Relaxed surfaces of MgZn4Pt9Ni2 (Pmmm)

Miller indices refer to the conventional cell with roughly a = 5.6 Å, b = 5.6 Å, c = 7.2 Å. A slab's termination, or an adsorbate's site, needn't be the most stable one. Unless it was free, the lattice is the bulk crystal's, which may come from another functional.

A (101) slab (6 Mg, 12 Ni, 54 Pt and 24 Zn atoms), relaxed in r2SCAN with the first 32 atoms held:
96
Lattice="5.5886 0 0 0 18.3296 0 0 0 25.503" pbc="T T F"
Pt 1.392 0.062 11.595
Pt 4.197 0.062 11.595
Ni 0 2.276 11.624
Zn 2.794 2.276 11.624
Mg 0 6.859 11.624
Pt 2.794 6.859 11.624
Pt 1.392 9.226 11.595
Pt 4.197 9.226 11.595
Ni 0 11.441 11.624
Zn 2.794 11.441 11.624
Mg 0 16.024 11.624
Pt 2.794 16.024 11.624
Pt 1.392 4.491 11.653
Pt 4.197 4.491 11.653
Pt 1.392 13.656 11.653
Pt 4.197 13.656 11.653
Pt 1.392 1.747 13.775
Pt 4.197 1.747 13.775
Zn 0 3.991 13.841
Ni 2.794 3.991 13.841
Zn 0 8.573 13.841
Zn 2.794 8.573 13.841
Pt 1.392 10.912 13.775
Pt 4.197 10.912 13.775
Zn 0 13.156 13.841
Ni 2.794 13.156 13.841
Zn 0 17.738 13.841
Zn 2.794 17.738 13.841
Pt 1.392 6.235 13.908
Pt 4.197 6.235 13.908
Pt 1.392 15.4 13.908
Pt 4.197 15.4 13.908
Mg 0 3.344 6.993
Mg 0 12.509 6.993
Zn 2.794 7.954 7.071
Zn 2.794 17.119 7.071
Pt 2.794 3.386 7.173
Pt 2.794 12.551 7.173
Pt 1.411 0.971 7.314
Pt 4.178 0.971 7.314
Pt 1.403 5.726 7.275
Pt 4.185 5.726 7.275
Ni 0 7.953 7.282
Pt 1.411 10.135 7.314
Pt 4.178 10.135 7.314
Pt 1.403 14.891 7.275
Pt 4.185 14.891 7.275
Ni 0 17.118 7.282
Zn 0 0.6 9.448
Ni 2.794 0.584 9.429
Zn 0 5.137 9.398
Zn 2.794 5.158 9.449
Pt 1.398 7.519 9.362
Pt 4.191 7.519 9.362
Ni 2.794 9.748 9.429
Zn 0 9.764 9.448
Zn 0 14.302 9.398
Zn 2.794 14.323 9.449
Pt 1.398 16.684 9.362
Pt 4.191 16.684 9.362
Pt 1.382 2.858 9.459
Pt 4.207 2.858 9.459
Pt 1.382 12.022 9.459
Pt 4.207 12.022 9.459
Pt 2.794 1.106 16.04
Pt 1.393 3.476 15.997
Pt 4.195 3.476 15.997
Pt 2.794 10.271 16.04
Pt 1.393 12.641 15.997
Pt 4.195 12.641 15.997
Mg 0 1.125 16.067
Ni 0 5.701 16.062
Zn 2.794 5.701 16.066
Pt 1.379 7.909 16.079
Pt 4.21 7.909 16.079
Mg 0 10.29 16.067
Ni 0 14.866 16.062
Zn 2.794 14.866 16.066
Pt 1.379 17.074 16.079
Pt 4.21 17.074 16.079
Zn 2.794 2.815 18.221
Pt 1.398 5.186 18.186
Pt 4.191 5.186 18.186
Ni 2.794 7.429 18.234
Zn 2.794 11.98 18.221
Pt 1.398 14.35 18.186
Pt 4.191 14.35 18.186
Ni 2.794 16.594 18.234
Pt 1.38 0.54 18.293
Pt 4.209 0.54 18.293
Zn 0 2.877 18.322
Zn 0 7.418 18.342
Pt 1.38 9.705 18.293
Pt 4.209 9.705 18.293
Zn 0 12.042 18.322
Zn 0 16.582 18.342

A (011) slab (6 Mg, 12 Ni, 54 Pt and 24 Zn atoms), relaxed in r2SCAN with the first 32 atoms held:
96
Lattice="5.6062 0 0 0 18.3081 0 0 0 25.4809" pbc="T T F"
Mg 0 2.33 11.638
Zn 2.803 2.33 11.638
Ni 0 6.907 11.638
Zn 2.803 6.907 11.638
Pt 1.426 9.137 11.586
Pt 4.181 9.137 11.586
Mg 0 11.484 11.638
Zn 2.803 11.484 11.638
Ni 0 16.061 11.638
Zn 2.803 16.061 11.638
Pt 1.426 18.292 11.586
Pt 4.181 18.292 11.586
Pt 1.426 4.677 11.69
Pt 4.181 4.677 11.69
Pt 1.426 13.831 11.69
Pt 4.181 13.831 11.69
Pt 1.426 7.425 13.808
Pt 4.181 7.425 13.808
Pt 1.426 16.579 13.808
Pt 4.181 16.579 13.808
Pt 0 0.624 13.851
Zn 2.803 0.624 13.851
Pt 1.426 2.978 13.895
Pt 4.181 2.978 13.895
Zn 0 5.201 13.851
Ni 2.803 5.201 13.851
Pt 0 9.778 13.851
Zn 2.803 9.778 13.851
Pt 1.426 12.132 13.895
Pt 4.181 12.132 13.895
Zn 0 14.356 13.851
Ni 2.803 14.356 13.851
Zn 2.803 1.22 7.055
Mg 0 5.803 7.109
Zn 2.803 10.374 7.055
Mg 0 14.957 7.109
Ni 0 1.255 7.24
Pt 1.452 3.483 7.231
Pt 4.154 3.483 7.231
Zn 2.803 5.842 7.228
Ni 0 10.409 7.24
Pt 1.452 12.637 7.231
Pt 4.154 12.637 7.231
Zn 2.803 14.996 7.228
Pt 1.41 8.191 7.326
Pt 4.196 8.191 7.326
Pt 1.41 17.346 7.326
Pt 4.196 17.346 7.326
Pt 1.438 1.676 9.39
Pt 4.168 1.676 9.39
Pt 0 4.032 9.437
Ni 2.803 8.612 9.446
Pt 1.438 10.83 9.39
Pt 4.168 10.83 9.39
Pt 0 13.186 9.437
Ni 2.803 17.766 9.446
Zn 2.803 4.052 9.45
Pt 1.409 6.383 9.474
Pt 4.197 6.383 9.474
Zn 0 8.624 9.452
Zn 2.803 13.206 9.45
Pt 1.409 15.537 9.474
Pt 4.197 15.537 9.474
Zn 0 17.778 9.452
Pt 1.427 5.779 16.005
Pt 4.179 5.779 16.005
Pt 1.427 14.933 16.005
Pt 4.179 14.933 16.005
Pt 1.416 1.291 16.095
Pt 4.19 1.291 16.095
Ni 0 3.513 16.066
Zn 2.803 3.533 16.056
Mg 0 8.086 16.059
Zn 2.803 8.089 16.062
Pt 1.416 10.445 16.095
Pt 4.19 10.445 16.095
Ni 0 12.667 16.066
Zn 2.803 12.687 16.056
Mg 0 17.24 16.059
Zn 2.803 17.243 16.062
Ni 2.803 1.779 18.169
Pt 1.401 3.98 18.178
Pt 4.205 3.98 18.178
Pt 1.426 8.675 18.235
Pt 4.18 8.675 18.235
Ni 2.803 10.933 18.169
Pt 1.401 13.134 18.178
Pt 4.205 13.134 18.178
Pt 1.426 17.829 18.235
Pt 4.18 17.829 18.235
Zn 0 1.768 18.319
Zn 2.803 6.332 18.305
Pt 0 6.357 18.297
Zn 0 10.922 18.319
Pt 0 15.511 18.297
Zn 2.803 15.486 18.305

A (201) slab (4 Mg, 8 Ni, 36 Pt and 16 Zn atoms, net moment 0.3 μB), relaxed in r2SCAN with the first 24 atoms held:
64
Lattice="5.5886 0 0 0 15.5463 0 0 0 24.8227" pbc="T T F"
Pt 1.392 12.055 11.025
Pt 4.197 12.055 11.025
Pt 1.392 4.299 11.07
Pt 4.197 4.299 11.07
Ni 0 6.414 11.73
Zn 2.794 6.414 11.73
Zn 0 14.187 11.73
Ni 2.794 14.187 11.73
Pt 1.392 0.772 12.434
Pt 4.197 0.772 12.434
Pt 1.392 8.528 12.389
Pt 4.197 8.528 12.389
Zn 0 3.033 13.037
Zn 2.794 3.033 13.037
Mg 0 10.806 13.037
Pt 2.794 10.806 13.037
Pt 1.392 5.293 13.64
Pt 4.197 5.293 13.64
Pt 1.392 13.083 13.685
Pt 4.197 13.083 13.685
Zn 0 7.425 14.344
Ni 2.794 7.425 14.344
Ni 0 15.198 14.344
Zn 2.794 15.198 14.344
Pt 1.402 6.495 7.333
Pt 4.187 6.495 7.333
Mg 0 8.801 7.583
Pt 2.794 8.775 7.78
Zn 0 1.021 7.96
Zn 2.794 1.044 8.018
Pt 1.393 3.17 8.431
Pt 4.196 3.17 8.431
Pt 1.407 10.942 8.545
Pt 4.181 10.942 8.545
Zn 2.794 13.132 8.962
Zn 0 5.283 9.087
Ni 2.794 5.3 9.108
Ni 0 13.075 9.134
Pt 1.396 15.165 9.695
Pt 4.192 15.165 9.695
Pt 1.379 7.54 9.839
Pt 4.209 7.54 9.839
Mg 0 1.99 10.442
Zn 0 9.759 10.411
Pt 2.794 1.978 10.455
Zn 2.794 9.77 10.465
Pt 1.38 1.793 14.944
Pt 4.209 1.793 14.944
Pt 1.401 9.645 15.114
Pt 4.187 9.645 15.114
Zn 2.794 11.793 15.634
Pt 2.794 4.089 15.746
Mg 0 4.125 15.81
Zn 0 11.772 15.756
Pt 1.428 6.413 16.241
Pt 4.161 6.413 16.241
Pt 1.4 13.98 16.229
Pt 4.189 13.98 16.229
Ni 0 8.399 16.782
Ni 2.794 0.484 16.857
Zn 2.794 8.467 16.929
Zn 0 0.435 16.997
Pt 1.391 2.513 17.502
Pt 4.198 2.513 17.502

A (021) slab (4 Mg, 8 Ni, 36 Pt and 16 Zn atoms, net moment 0.5 μB), relaxed in r2SCAN with the first 24 atoms held:
64
Lattice="5.6062 0 0 0 15.5399 0 0 0 24.0747" pbc="T T F"
Pt 1.426 8.029 10.442
Pt 4.181 8.029 10.442
Pt 1.426 0.255 10.453
Pt 4.181 0.255 10.453
Pt 0 5.76 11.071
Zn 2.803 5.76 11.071
Mg 0 13.53 11.071
Zn 2.803 13.53 11.071
Pt 1.426 3.492 11.7
Pt 4.181 3.492 11.7
Pt 1.426 11.266 11.689
Pt 4.181 11.266 11.689
Zn 0 1.373 12.375
Ni 2.803 1.373 12.375
Ni 0 9.143 12.375
Zn 2.803 9.143 12.375
Pt 1.426 14.794 13.049
Pt 4.181 14.794 13.049
Pt 1.426 7.02 13.06
Pt 4.181 7.02 13.06
Mg 0 4.755 13.678
Zn 2.803 4.755 13.678
Pt 0 12.525 13.678
Zn 2.803 12.525 13.678
Zn 2.803 11.091 7.242
Zn 0 3.359 7.298
Ni 2.803 3.319 7.355
Ni 0 11.099 7.362
Pt 1.396 1.29 7.904
Pt 4.211 1.29 7.904
Pt 1.413 9.044 7.906
Pt 4.193 9.044 7.906
Mg 0 6.769 8.339
Zn 2.803 6.808 8.422
Pt 0 14.546 8.432
Zn 2.803 14.573 8.417
Pt 1.43 4.614 9.023
Pt 4.176 4.614 9.023
Pt 1.442 12.349 9.047
Pt 4.164 12.349 9.047
Ni 0 2.449 9.768
Zn 2.803 2.409 9.776
Zn 0 10.189 9.796
Ni 2.803 10.189 9.782
Pt 1.426 2.494 14.249
Pt 4.18 2.494 14.249
Pt 1.405 10.236 14.255
Pt 4.201 10.236 14.255
Ni 0 0.257 15.044
Zn 2.803 0.295 15.038
Ni 2.803 8.099 14.968
Zn 0 8.039 15.073
Pt 1.437 5.92 15.609
Pt 4.17 5.92 15.609
Pt 1.444 13.691 15.657
Pt 4.162 13.691 15.657
Pt 0 3.785 16.3
Zn 2.803 3.775 16.358
Mg 0 11.601 16.405
Zn 2.803 11.575 16.36
Pt 1.409 1.551 16.762
Pt 4.197 1.551 16.762
Pt 1.424 9.4 16.772
Pt 4.182 9.4 16.772
